Relaxed point defects in ZnBeS2 (Pmc21)

Each is one defect in a periodic cell, named by the atoms that it adds and removes. Nearby atoms may have rearranged, and its site needn't be the most stable one. Unless it was free, the lattice is the bulk crystal's, which may come from another functional.

Li in place of one Be atom (Be15LiS32Zn16, charge +1), relaxed in r2SCAN:
64
Lattice="-7.199 6.2987 5.957 -7.199 6.2987 -5.957 -7.199 -6.2987 5.957" pbc="T T T"
S -8.967 5.43 -3.916
Zn -7.178 4.271 -2.995
Be -8.966 7.341 -3.014
S -9.015 7.126 -0.925
S -10.82 4.295 -0.763
S -12.598 7.24 -0.829
S -7.168 4.219 -0.677
Zn -10.79 2.059 -0.08
Be -8.994 5.233 -0.084
Be -12.598 5.255 -0.077
Zn -10.735 8.408 -0.073
S -5.399 0.476 0.062
Zn -7.23 2.022 0.137
Zn -3.567 2.022 0.136
S -5.399 -0.529 1.949
S -9.03 -0.868 2.041
S -16.196 5.433 2.018
S -8.999 5.432 2.018
S -12.598 -0.886 2.081
S -12.598 5.327 2.061
S -14.392 2.002 2.24
S -10.804 2.002 2.24
Be -12.598 7.33 2.317
S -14.388 8.325 2.286
S -10.808 8.325 2.285
S -7.256 2.118 2.433
S -3.542 2.118 2.432
Zn -7.291 -2.038 2.874
Zn -3.507 -2.039 2.874
Be -12.598 1.04 2.906
Be -9.031 1.042 2.943
Zn -14.475 4.212 2.917
Zn -10.72 4.212 2.918
Be -16.187 7.328 2.908
Be -9.009 7.327 2.908
Zn -10.818 -2.028 2.962
Zn -17.982 4.358 2.977
Zn -7.214 4.358 2.977
Be -5.399 1.256 3.07
S -8.982 0.827 5.033
S -12.598 0.91 5.028
S -19.797 7.227 5.019
S -16.155 7.222 5.028
S -9.04 7.223 5.027
S -7.177 -2.004 5.194
S -14.705 4.139 5.174
S -10.492 4.14 5.174
S -10.829 -2.079 5.28
S -18.061 4.342 5.286
S -7.135 4.342 5.286
Li -12.599 4.483 5.8
Zn -7.207 -4.239 5.877
Be -9.003 -1.066 5.873
Be -12.598 -1.018 5.898
Zn -14.453 1.987 5.891
Zn -10.742 1.988 5.891
Zn -7.263 2.11 5.884
Be -19.797 5.324 5.92
Be -16.275 5.282 5.873
Be -8.921 5.282 5.873
S -12.598 -0.871 8.011
S -14.39 2.037 8.218
S -10.805 2.038 8.219
Be -12.598 1.042 8.866
